Relaxed crystal structures

YTaF8 (Pm-3m), relaxed in r2SCAN+rVV10:
{"group": "Pm-3m", "cell": {"a": 4.947}, "sites": [["Y", "1a", 0, 0, 0], ["Ta", "1b", 0.5, 0.5, 0.5], ["F", "8g", 0.2646, 0.2646, 0.2646]]}

YTaF8 (P422), relaxed in r2SCAN+rVV10:
{"group": "P422", "cell": {"a": 4.886, "c": 4.691}, "sites": [["Y", "1a", 0, 0, 0], ["Ta", "1d", 0.5, 0.5, 0.5], ["F", "8p", 0.336, 0.1985, 0.2651]]}

YTaF8 (P21), relaxed in r2SCAN+rVV10:
{"group": "P2_1", "cell": {"a": 5.818, "b": 5.602, "c": 7.903, "beta": 93.65}, "sites": [["Y", "2a", 0.1264, 0.25, 0.1704], ["Ta", "2a", 0.6339, 0.7326, 0.3138], ["F", "2a", 0.4461, 0.4591, 0.2374], ["F", "2a", 0.4079, 0.9711, 0.2251], ["F", "2a", 0.8665, 0.4827, 0.295], ["F", "2a", 0.8591, 0.9852, 0.285], ["F", "2a", 0.3391, 0.2223, 0.9364], ["F", "2a", 0.1916, 0.2377, 0.4652], ["F", "2a", -0.0844, 0.0889, -0.0317], ["F", "2a", 0.403, 0.7232, 0.4731]]}

YTaF8 (P21), relaxed in r2SCAN+rVV10:
{"group": "P2_1", "cell": {"a": 6.268, "b": 5.218, "c": 10.641, "beta": 71.51}, "sites": [["Y", "2a", 0.2241, 0.25, 0.031], ["Ta", "2a", 0.8896, 0.7499, 0.3252], ["F", "2a", 0.0568, 0.4483, 0.2335], ["F", "2a", 0.1348, 0.9383, 0.1901], ["F", "2a", 0.7378, 0.7101, 0.1892], ["F", "2a", 0.0625, 0.7649, 0.4376], ["F", "2a", 0.6616, 0.566, 0.4421], ["F", "2a", 0.7518, 0.0654, 0.364], ["F", "2a", 0.8965, 0.1135, 1.0275], ["F", "2a", 0.502, -0.0112, -0.0435]]}

YTaF8 (P-1), relaxed in r2SCAN+rVV10:
{"group": "P-1", "cell": {"a": 6.067, "b": 5.275, "c": 7.989, "alpha": 87.21, "beta": 99.63, "gamma": 90.58}, "sites": [["Y", "2i", 0.1717, 0.1598, 0.1688], ["Ta", "2i", 0.7059, 0.6604, 0.3149], ["F", "2i", 0.8727, 0.1914, -0.0264], ["F", "2i", 0.6796, 0.7213, 0.0622], ["F", "2i", 0.9346, 0.9247, 0.302], ["F", "2i", 0.4335, 0.4771, 0.2306], ["F", "2i", 0.9513, 0.4619, 0.2558], ["F", "2i", 0.4897, 0.9422, 0.2653], ["F", "2i", 0.7313, 0.8148, 0.5329], ["F", "2i", 0.724, 0.3768, 0.4706]]}

YTaF8 (C2/c), relaxed in r2SCAN+rVV10:
{"group": "C2/c", "cell": {"a": 8.007, "b": 13.302, "c": 5.625, "beta": 95.48}, "sites": [["Y", "4e", 0, 0.0829, 0.25], ["Ta", "4e", 0, 0.6759, 0.25], ["F", "8f", 0.0222, 0.2108, 0.9741], ["F", "8f", 0.0514, 0.4082, 0.0064], ["F", "8f", 0.1492, 0.0218, 0.5692], ["F", "8f", 0.2346, 0.3257, 0.7021]]}

YTaF8 (I212121), relaxed in r2SCAN+rVV10:
{"group": "I2_12_12_1", "cell": {"a": 6.755, "b": 14.631, "c": 5.064}, "sites": [["Y", "4b", 0.25, 0.1171, 0], ["Ta", "4b", 0.75, 0.1459, 0.5], ["F", "4b", 0.75, 0.0186, 0.5], ["F", "8d", 0.2972, 0.2454, 0.2702], ["F", "8d", 0.5347, 0.1117, 0.2506], ["F", "8d", 0.9729, 0.1454, 0.2567], ["F", "4a", 0.1988, 0, 0.25]]}

YTaF8 (P21/c), relaxed in r2SCAN+rVV10:
{"group": "P2_1/c", "cell": {"a": 5.312, "b": 8.017, "c": 11.883, "beta": 90.05}, "sites": [["Y", "4e", 0.1584, 0.147, 0.091], ["Ta", "4e", 0.337, 0.6541, 0.1379], ["F", "4e", 0.1825, 1.0022, 0.9332], ["F", "4e", 0.2972, 0.9008, 0.1565], ["F", "4e", 0.9374, 0.3125, 0.9706], ["F", "4e", 0.4817, 0.1922, 0.2227], ["F", "4e", 0.4871, 0.247, 0.9914], ["F", "4e", 0.9467, 0.1753, 0.2526], ["F", "4e", 0.1871, 0.433, 0.1404], ["F", "4e", 0.6194, 0.5159, 0.1164]]}

YTaF8 (P21/c), relaxed in r2SCAN+rVV10:
{"group": "P2_1/c", "cell": {"a": 5.351, "b": 5.991, "c": 15.784, "beta": 87.59}, "sites": [["Y", "4e", 0.1592, 0.1374, 0.0834], ["Ta", "4e", 0.6599, 0.6425, 0.157], ["F", "4e", 0.1864, 0.8731, 0.9876], ["F", "4e", 0.7297, 0.6533, 0.0304], ["F", "4e", 0.9279, 0.8659, 0.1469], ["F", "4e", 0.4694, 0.3885, 0.1176], ["F", "4e", 0.4734, 0.9029, 0.12], ["F", "4e", 0.9298, 0.4207, 0.1402], ["F", "4e", 0.8054, 0.6366, 0.2675], ["F", "4e", 0.377, 0.6441, 0.2331]]}

YTaF8 (Pc), relaxed in r2SCAN+rVV10:
{"group": "Pc", "cell": {"a": 5.774, "b": 5.67, "c": 8.106, "beta": 66.75}, "sites": [["Y", "2a", 0, 0.1243, 0], ["Ta", "2a", 0.557, 0.6883, 0.0019], ["F", "2a", 0.0314, 0.083, 0.2584], ["F", "2a", 0.6628, 0.3045, 0.2405], ["F", "2a", 0.327, 0.7347, 0.2532], ["F", "2a", 0.7875, 0.7664, 0.1181], ["F", "2a", 0.2644, 0.8217, 0.9652], ["F", "2a", 0.8267, 0.4478, 0.916], ["F", "2a", 0.3435, 0.4188, 0.039], ["F", "2a", 0.6089, 1.0311, -0.0172]]}

YTaF8 (Pc), relaxed in r2SCAN+rVV10:
{"group": "Pc", "cell": {"a": 5.36, "b": 6.034, "c": 7.69, "beta": 90.05}, "sites": [["Y", "2a", 0, 0.128, 0], ["Ta", "2a", 0.4989, 0.3671, 0.6403], ["F", "2a", 0.0221, 0.0876, 0.2768], ["F", "2a", 0.189, 0.323, 0.7782], ["F", "2a", 0.3014, 0.3689, 0.0947], ["F", "2a", 0.3407, 0.0966, 0.5508], ["F", "2a", 0.5047, 0.4054, 0.3812], ["F", "2a", 0.638, 0.2101, 0.8432], ["F", "2a", 0.7781, 0.4258, 0.1229], ["F", "2a", 0.7816, 0.1786, 0.5553]]}

YTaF8 (P-1), relaxed in HSE06+D3:
{"group": "P-1", "cell": {"a": 6.007, "b": 5.374, "c": 8.02, "alpha": 88.07, "beta": 99.46, "gamma": 90.46}, "sites": [["Y", "2i", 0.1739, 0.1569, 0.1689], ["Ta", "2i", 0.7099, 0.6606, 0.3122], ["F", "2i", 0.8694, 0.1814, -0.021], ["F", "2i", 0.6793, 0.7242, 0.0617], ["F", "2i", 0.9376, 0.9218, 0.3007], ["F", "2i", 0.4387, 0.4732, 0.2296], ["F", "2i", 0.9555, 0.468, 0.2464], ["F", "2i", 0.4865, 0.9318, 0.2692], ["F", "2i", 0.7347, 0.8091, 0.5314], ["F", "2i", 0.7356, 0.3831, 0.4638]]}

YTaF8 (P21), relaxed in HSE06+D3:
{"group": "P2_1", "cell": {"a": 6.139, "b": 5.353, "c": 10.902, "beta": 72.83}, "sites": [["Y", "2a", 0.2228, 0.25, 0.0356], ["Ta", "2a", 0.8875, 0.7496, 0.3179], ["F", "2a", 0.0615, 0.4597, 0.2269], ["F", "2a", 0.1285, 0.9486, 0.1935], ["F", "2a", 0.7358, 0.7204, 0.1822], ["F", "2a", 0.0653, 0.7565, 0.4282], ["F", "2a", 0.6629, 0.5555, 0.4233], ["F", "2a", 0.7389, 0.0489, 0.3645], ["F", "2a", 0.9031, 0.0992, 0.0228], ["F", "2a", 0.4876, -0.0225, -0.0343]]}

ScTaF8 (P21), relaxed in r2SCAN+rVV10:
{"group": "P2_1", "cell": {"a": 5.525, "b": 5.485, "c": 7.721, "beta": 94.46}, "sites": [["Sc", "2a", 0.1214, 0.25, 0.1662], ["Ta", "2a", 0.6293, 0.735, 0.3123], ["F", "2a", 0.4234, 0.4555, 0.2358], ["F", "2a", 0.3755, 0.9714, 0.2211], ["F", "2a", 0.8701, 0.4769, 0.2865], ["F", "2a", 0.855, 0.9986, 0.2843], ["F", "2a", 0.3526, 0.2284, 0.9436], ["F", "2a", 0.1818, 0.2329, 0.4637], ["F", "2a", -0.0627, 0.063, -0.0195], ["F", "2a", 0.3913, 0.7265, 0.4765]]}

ScTaF8 (P-1), relaxed in r2SCAN+rVV10:
{"group": "P-1", "cell": {"a": 5.608, "b": 5.185, "c": 8.052, "alpha": 88.33, "beta": 98.38, "gamma": 90.04}, "sites": [["Sc", "2i", 0.1739, 0.1514, 0.1504], ["Ta", "2i", 0.7187, 0.6559, 0.3117], ["F", "2i", 0.8597, 0.1763, -0.0118], ["F", "2i", 0.6847, 0.7143, 0.0559], ["F", "2i", 0.9582, 0.9293, 0.2892], ["F", "2i", 0.4374, 0.4519, 0.2335], ["F", "2i", 0.9821, 0.4562, 0.2388], ["F", "2i", 0.4717, 0.9354, 0.2563], ["F", "2i", 0.725, 0.819, 0.5186], ["F", "2i", 0.7595, 0.372, 0.4655]]}

YTaF8 (P21/c), relaxed in r2SCAN+rVV10:
{"group": "P2_1/c", "cell": {"a": 8.009, "b": 5.55, "c": 11.382, "beta": 103.29}, "sites": [["Y", "4e", 0.1936, 0.2123, 0.327], ["Ta", "4e", 0.2696, 0.7096, 0.6065], ["F", "4e", 0.0292, 0.7096, 0.0661], ["F", "4e", 0.0381, 0.6115, 0.7754], ["F", "4e", 0.1763, 0.1094, 0.1229], ["F", "4e", 0.2362, 0.5555, 0.4459], ["F", "4e", 0.2813, 0.5124, 0.9965], ["F", "4e", 0.2826, 0.5152, 0.2133], ["F", "4e", 0.3748, 0.5853, 0.7698], ["F", "4e", 0.4915, 0.1969, 0.9004]]}
